Relaxed structures: Fd-3m LuIr2(110) on Pnma YAlO3(001)

1 cell of LuIr2(110) on 1 of YAlO3(001), with [1-10] along [100]; the film is strained by +1.0% and −1.0% in the plane and +0.3% along its normal. The learned potential PET-MAD placed the film on the substrate, for up to three pairs of terminations. DFT then relaxed up to 6 Å on each side of the interface, with the rest of the substrate held and the rest of the film rigid, and the same atoms of each slab alone.

The interface (14 Al, 20 Ir, 10 Lu, 42 O and 14 Y atoms), relaxed in r2SCAN+rVV10:
100
Lattice="5.3082 0 0 0 7.3587 0 0 0 44.8" pbc="T T F"
O 3.392 0.106 7.008
O 1.704 3.605 7.096
O 0.145 5.619 7.608
Y 2.457 5.644 7.936
Y 2.761 1.975 7.994
Al 4.95 7.308 8.037
Al 0.192 3.791 8.08
O 5.194 1.831 8.202
O 3.8 3.99 8.966
O 3.868 6.945 9.391
O 1.193 7.127 9.422
O 1.087 3.94 9.662
O 2.57 1.857 10.222
Y 0.251 1.824 10.65
Y 5.096 5.529 10.598
Al 2.662 3.687 10.664
Al 2.661 7.352 10.669
O 2.75 5.495 11.111
O 4.232 3.365 11.69
O 4.185 0.361 11.789
O 1.52 0.319 12.134
O 1.568 3.343 12.198
O 0.111 5.519 12.816
Al 0 0 13.245
Y 2.93 1.84 13.184
Al 0 3.679 13.245
Y 2.378 5.519 13.306
O 5.197 1.84 13.674
O 3.752 4.001 14.311
O 3.752 7.037 14.311
O 1.098 4.001 14.763
O 1.098 7.037 14.763
O 2.543 1.84 15.4
Al 2.654 0 15.829
Al 2.654 3.679 15.829
Y 5.032 5.519 15.768
Y 0.276 1.84 15.89
O 2.765 5.519 16.258
O 4.21 0.322 16.895
O 4.21 3.357 16.895
O 1.556 0.322 17.347
O 1.556 3.357 17.347
O 0.111 5.519 17.984
Al 0 0 18.413
Y 2.93 1.84 18.352
Al 0 3.679 18.413
Y 2.378 5.519 18.474
O 5.197 1.84 18.842
O 3.761 3.999 19.498
O 3.743 7.043 19.458
O 1.097 7.035 19.905
O 1.087 3.99 19.954
O 2.545 1.86 20.563
Y 5.029 5.528 20.918
Al 2.647 0.024 20.957
Al 2.653 3.671 21.019
Y 0.24 1.876 21.096
O 2.746 5.523 21.38
O 4.201 0.27 22.028
O 4.164 3.43 22.161
O 1.547 0.337 22.424
O 1.576 3.374 22.583
O 0.158 5.51 23.152
Al 0.022 7.326 23.507
Y 2.46 5.53 23.556
Y 2.816 1.75 23.684
Al 0.027 3.684 23.659
O 5.173 1.849 23.903
O 3.874 7.221 24.669
O 1.295 7.304 24.88
Lu 0.019 1.261 26.035
Ir 3.946 3.998 25.997
Ir 1.316 3.967 26.065
Lu 2.678 6.716 26.365
Ir 2.673 2.21 27.324
Ir 5.303 5.606 27.475
Ir 1.317 0.272 28.683
Ir 4.02 0.282 28.681
Lu 0.008 3 28.759
Lu 2.663 4.841 28.819
Ir 2.664 2.134 29.955
Ir 0.009 5.787 30.039
Lu 0.008 1.174 31.352
Ir 1.334 3.934 31.351
Ir 3.99 3.934 31.352
Lu 2.662 6.694 31.351
Ir 2.662 2.095 32.669
Ir 0.008 5.774 32.669
Ir 1.337 0.256 33.995
Ir 3.988 0.252 33.996
Lu 0.005 3.002 34.031
Lu 2.66 4.86 34.031
Ir 2.665 2.124 35.266
Ir 0.01 5.739 35.264
Ir 1.338 3.93 36.611
Ir 3.996 3.934 36.61
Lu 0.012 1.248 36.816
Lu 2.664 6.613 36.817
Ir 2.675 1.871 37.786
Ir 0.017 6 37.782

The strained slab of Fd-3m LuIr2(110) alone (20 Ir and 10 Lu atoms), relaxed in r2SCAN+rVV10:
30
Lattice="5.3082 0 0 0 7.3587 0 0 0 25.6" pbc="T T F"
Lu 5.302 1.292 7.077
Ir 3.977 3.947 7.065
Ir 1.323 3.95 7.066
Lu 2.648 6.605 7.077
Ir 2.647 2.038 8.094
Ir 5.301 5.86 8.094
Ir 1.322 0.268 9.538
Ir 3.976 0.271 9.538
Lu 5.301 3.072 9.557
Lu 2.647 4.824 9.557
Ir 2.647 2.17 10.737
Ir 5.301 5.727 10.737
Lu 5.3 1.188 12.123
Ir 1.318 3.948 12.122
Ir 3.974 3.948 12.123
Lu 2.647 6.708 12.123
Ir 2.647 2.109 13.441
Ir 5.3 5.788 13.44
Ir 1.321 0.27 14.767
Ir 3.972 0.266 14.767
Lu 5.298 3.015 14.802
Lu 2.644 4.874 14.803
Ir 2.649 2.138 16.038
Ir 5.302 5.753 16.035
Ir 1.322 3.944 17.382
Ir 3.981 3.947 17.381
Lu 5.304 1.262 17.587
Lu 2.648 6.627 17.588
Ir 2.659 1.885 18.558
Ir 0.001 6.014 18.553

The interface (14 Al, 20 Ir, 10 Lu, 42 O and 14 Y atoms), relaxed in r2SCAN+rVV10:
100
Lattice="5.3082 0 0 0 7.3587 0 0 0 44.8" pbc="T T F"
O 1.717 0.129 6.916
O 1.718 3.551 6.914
O 0.017 5.519 7.455
Y 2.428 5.521 7.722
Y 2.765 1.843 7.751
O 5.098 1.84 7.948
Al 0.158 3.725 7.878
Al 0.158 7.313 7.879
O 3.788 3.954 8.84
O 3.788 7.083 8.843
O 1.081 3.957 9.432
O 1.083 7.078 9.43
O 2.512 1.839 9.963
Y 5.016 5.519 10.309
Al 2.664 0.001 10.395
Y 0.253 1.84 10.449
Al 2.664 3.677 10.395
O 2.791 5.518 10.821
O 4.205 0.337 11.467
O 4.205 3.342 11.467
O 1.565 0.328 11.938
O 1.565 3.351 11.938
O 0.111 5.519 12.553
Y 2.93 1.84 12.921
Al 0 0 12.982
Al 0 3.679 12.982
Y 2.378 5.519 13.043
O 5.197 1.84 13.411
O 3.752 4.001 14.048
O 3.752 7.037 14.048
O 1.098 4.001 14.5
O 1.098 7.037 14.5
O 2.543 1.84 15.137
Y 5.032 5.519 15.505
Al 2.654 0 15.566
Y 0.276 1.84 15.627
Al 2.654 3.679 15.566
O 2.765 5.519 15.995
O 4.21 0.322 16.632
O 4.21 3.357 16.632
O 1.556 0.322 17.084
O 1.556 3.357 17.084
O 0.111 5.519 17.721
Y 2.93 1.84 18.089
Al 0 0 18.15
Al 0 3.679 18.15
Y 2.378 5.519 18.211
O 5.197 1.84 18.579
O 3.752 3.993 19.223
O 3.74 7.036 19.194
O 1.093 3.996 19.68
O 1.096 7.046 19.68
O 2.514 1.837 20.299
Y 5.023 5.529 20.656
Al 2.656 0.031 20.759
Y 0.266 1.856 20.758
Al 2.654 3.648 20.773
O 2.75 5.521 21.14
O 4.264 0.298 21.687
O 4.221 3.38 21.793
O 1.546 3.362 22.307
O 1.53 0.29 22.356
O 5.296 5.534 22.979
Al 5.171 0.076 23.248
Al 5.235 3.605 23.27
Y 2.534 5.535 23.347
Y 2.495 1.831 23.814
O 0.119 1.846 23.932
O 3.604 7.314 24.152
O 3.647 3.732 24.486
Ir 0.402 5.236 25.155
Lu 5.276 2.45 26.131
Ir 4.021 7.088 26.294
Lu 2.727 4.42 26.392
Ir 1.4 7.25 26.481
Ir 2.724 1.749 27.493
Ir 0.018 5.393 27.659
Lu 0.052 0.793 28.878
Ir 1.383 3.507 28.878
Lu 2.72 6.322 28.937
Ir 4.073 3.534 28.98
Ir 2.734 1.686 30.196
Ir 0.111 5.418 30.196
Lu 0.082 2.619 31.527
Lu 2.735 4.457 31.527
Ir 1.409 7.218 31.527
Ir 4.061 7.217 31.526
Ir 0.084 5.353 32.797
Ir 2.737 1.693 32.878
Lu 0.08 0.806 34.131
Ir 1.417 3.531 34.144
Ir 4.057 3.533 34.142
Lu 2.735 6.304 34.134
Ir 0.082 5.419 35.358
Ir 2.738 1.796 35.657
Ir 1.412 7.22 36.613
Ir 4.071 7.221 36.614
Lu 0.084 2.59 36.777
Lu 2.739 4.626 36.889
Ir 0.091 5.199 37.882

The strained slab of Fd-3m LuIr2(110) alone (20 Ir and 10 Lu atoms), relaxed in r2SCAN+rVV10:
30
Lattice="5.3082 0 0 0 7.3587 0 0 0 25.92" pbc="T T F"
Ir 5.261 5.032 6.593
Lu 2.605 4.515 7.625
Lu 5.26 2.507 7.787
Ir 1.274 7.104 7.852
Ir 3.937 7.106 7.851
Ir 2.606 1.648 8.925
Ir 5.257 5.289 9.114
Lu 5.258 0.669 10.342
Lu 2.603 6.206 10.34
Ir 1.288 3.446 10.364
Ir 3.921 3.446 10.365
Ir 2.604 1.565 11.618
Ir 5.258 5.309 11.652
Lu 5.258 2.517 12.974
Lu 2.604 4.355 12.974
Ir 1.278 7.116 12.974
Ir 3.93 7.115 12.973
Ir 5.261 5.252 14.244
Ir 2.605 1.591 14.325
Lu 5.257 0.704 15.578
Ir 1.285 3.429 15.591
Ir 3.926 3.431 15.589
Lu 2.603 6.202 15.581
Ir 5.259 5.317 16.805
Ir 2.607 1.694 17.104
Ir 1.28 7.118 18.06
Ir 3.94 7.119 18.061
Lu 5.261 2.488 18.224
Lu 2.607 4.524 18.336
Ir 5.268 5.097 19.329

The interface (14 Al, 20 Ir, 10 Lu, 42 O and 14 Y atoms), relaxed in r2SCAN+rVV10:
100
Lattice="5.3082 0 0 0 7.3587 0 0 0 44.8" pbc="T T F"
O 1.717 0.129 7.008
O 1.718 3.551 7.006
O 0.017 5.519 7.548
Y 2.765 1.843 7.843
Y 2.428 5.521 7.814
O 5.098 1.84 8.04
Al 0.158 3.725 7.97
Al 0.158 7.313 7.971
O 3.788 3.954 8.932
O 3.788 7.083 8.935
O 1.081 3.957 9.524
O 1.083 7.078 9.522
O 2.512 1.839 10.055
Y 5.016 5.519 10.401
Al 2.664 0.001 10.487
Y 0.253 1.84 10.541
Al 2.664 3.677 10.487
O 2.791 5.518 10.913
O 4.205 0.337 11.559
O 4.205 3.342 11.559
O 1.565 0.328 12.03
O 1.565 3.351 12.03
O 0.111 5.519 12.645
Y 2.93 1.84 13.013
Al 0 0 13.074
Al 0 3.679 13.074
Y 2.378 5.519 13.135
O 5.197 1.84 13.503
O 3.752 4.001 14.14
O 3.752 7.037 14.14
O 1.098 4.001 14.592
O 1.098 7.037 14.592
O 2.543 1.84 15.229
Y 5.032 5.519 15.597
Al 2.654 0 15.658
Y 0.276 1.84 15.719
Al 2.654 3.679 15.658
O 2.765 5.519 16.087
O 4.21 0.322 16.724
O 4.21 3.357 16.724
O 1.556 0.322 17.176
O 1.556 3.357 17.176
O 0.111 5.519 17.813
Al 0 0 18.242
Y 2.93 1.84 18.181
Al 0 3.679 18.242
Y 2.378 5.519 18.303
O 5.197 1.84 18.671
O 3.748 3.997 19.297
O 3.742 7.04 19.303
O 1.099 4.002 19.768
O 1.093 7.039 19.769
O 2.509 1.848 20.395
Al 2.672 3.659 20.841
Y 5.026 5.517 20.753
Al 2.634 0.022 20.858
Y 0.263 1.851 20.864
O 2.762 5.513 21.249
O 4.194 0.333 21.833
O 4.267 3.381 21.835
O 1.515 0.312 22.407
O 1.528 3.394 22.409
O 0.086 5.572 23.055
Al 5.125 0.016 23.316
Al 5.255 3.713 23.408
Y 2.427 5.473 23.461
Y 2.601 1.914 23.733
O 0.121 1.721 24.034
O 3.675 3.796 24.234
O 3.557 7.274 24.423
Ir 1.319 4.33 26.041
Lu 0.03 1.665 26.203
Ir 4.021 4.341 26.274
Lu 2.778 6.971 26.401
Ir 2.584 2.443 27.263
Ir 0.076 6.097 27.434
Ir 4.032 0.674 28.696
Ir 1.35 0.628 28.81
Lu 5.294 3.404 28.816
Lu 2.679 5.188 28.85
Ir 2.674 2.527 29.963
Ir 5.285 6.129 30.028
Lu 5.3 1.554 31.372
Ir 1.317 4.313 31.372
Ir 3.974 4.314 31.373
Lu 2.646 7.074 31.372
Ir 2.646 2.475 32.69
Ir 5.3 6.154 32.69
Ir 1.32 0.635 34.016
Ir 3.972 0.631 34.017
Lu 5.297 3.381 34.051
Lu 2.644 5.24 34.052
Ir 2.649 2.504 35.287
Ir 5.302 6.119 35.285
Ir 1.321 4.31 36.632
Ir 3.98 4.313 36.63
Lu 5.304 1.628 36.837
Lu 2.648 6.993 36.838
Ir 2.658 2.251 37.807
Ir 0.001 6.38 37.803
